Relaxed surfaces of SrKRhNbO6 (Fddd)

Miller indices refer to the conventional cell with roughly a = 11.2 Å, b = 11.2 Å, c = 15.9 Å. A slab's termination, or an adsorbate's site, needn't be the most stable one. Unless it was free, the lattice is the bulk crystal's, which may come from another functional.

A (113) slab (12 K, 12 Nb, 72 O, 12 Rh and 12 Sr atoms, net moment 11.2 μB), relaxed in PBEsol with the first 40 atoms held:
120
Lattice="7.8896 0 0 -3.9289 14.2212 0 0 0 28.1478" pbc="T T F"
O -0.003 1.638 12.156
O 3.942 1.638 12.156
O -1.967 8.749 12.156
Rh 0.005 8.75 12.157
O 1.978 8.749 12.156
Rh 3.95 8.748 12.155
O 0 4.373 12.703
O 3.945 4.367 12.694
K 1.95 11.459 12.72
Sr -1.872 11.406 12.755
O 1.948 0 13.246
Nb 7.884 0.007 13.264
O 0.007 7.09 13.259
O 3.952 7.092 13.262
Rh 0.011 14.219 13.251
O 2.002 14.213 13.251
Sr 2.063 2.654 13.848
K 5.885 2.707 13.813
O 0.005 9.842 13.797
O 3.95 9.836 13.788
O 1.972 5.466 14.344
Nb 3.945 5.457 14.329
O 5.917 5.466 14.344
O 0.008 12.577 14.344
O 3.953 12.577 14.344
Nb 0 5.476 14.358
Sr 1.882 8.278 14.839
O -0.005 1.096 14.899
O 3.94 1.09 14.89
K -1.94 8.226 14.874
O -0.007 3.84 15.425
O 3.937 3.842 15.428
O -1.987 10.94 15.436
Rh 0.005 10.935 15.436
O 1.997 10.933 15.441
Nb 3.95 10.926 15.423
Sr 1.887 13.747 15.933
O 0 6.565 15.993
O 3.945 6.559 15.984
K -1.935 13.695 15.968
O 0.266 2.632 6.985
O 5.852 1.176 7.126
O 3.829 7.757 7.615
O 0.143 7.882 7.603
K -1.99 9.474 7.551
Rh -0.245 1.166 7.931
K 5.912 3.903 8.139
Rh 4.471 0.91 8.214
O 3.794 10.862 8.337
O 0.136 10.775 8.365
Sr 1.908 3.827 8.538
Sr 2.019 9.236 8.551
O -0.179 13.598 8.763
O 3.711 13.746 8.844
O 1.938 6.407 8.944
O 5.931 6.494 8.859
Rh 3.907 6.607 8.991
Nb -0.076 6.73 8.977
O 3.743 2.315 9.178
O 0.371 2.083 9.497
O -0.019 4.789 9.72
O 3.97 4.808 9.761
Nb -0.014 11.78 9.841
Nb 3.944 11.853 9.845
O -1.992 12.043 9.967
O 1.922 12.116 10.026
K 2.015 0.431 10.555
O 4.293 7.557 10.594
O -0.01 7.658 10.554
Sr 5.918 0.322 10.773
O 5.965 3.199 10.935
Rh 3.965 3.26 10.99
Nb 0.001 3.267 11.065
O 1.968 3.338 11.087
O -0.046 10.41 11.134
O 3.947 10.427 11.099
K 2.028 6.06 11.611
Sr 5.869 6.077 11.645
O 3.927 13.196 11.615
O -0.005 13.156 11.665
O 0.228 9.218 16.433
Rh 3.956 2.108 16.544
O 1.962 2.198 16.544
Rh -0.064 2.162 16.571
O 3.893 9.278 16.573
O 5.881 2.462 16.722
Sr 5.871 4.998 16.776
K 1.968 4.854 17.042
O 0.031 11.91 17.029
O 3.925 11.971 17.021
O 4.048 0.474 17.54
O 7.747 0.497 17.539
O -1.956 7.753 17.596
O 2.016 7.481 17.669
Rh 0.007 7.671 17.665
Nb 3.998 7.751 17.684
O 0.135 3.09 18.346
Sr -1.842 10.383 18.367
K 1.967 10.38 18.405
O 3.799 3.04 18.488
O -1.939 13.151 18.458
O 4.218 5.825 18.562
O 1.973 13.044 18.75
O 0.129 6.047 18.881
Nb 3.957 13.027 18.872
Nb 0.003 13.093 18.943
Sr 1.923 1.371 19.012
Rh -0.636 4.443 19.29
O 0.075 8.638 19.251
O 3.82 8.424 19.388
K 5.958 1.367 19.596
Nb 4.215 4.396 19.694
O -0.256 11.519 19.842
O 4.268 11.457 19.751
Sr 1.933 7.16 20.118
O 0.259 0.037 20.245
O 3.685 0.1 20.287
O 5.913 4.029 20.574
O 2.84 4.831 20.77
K -2.01 12.642 21.539
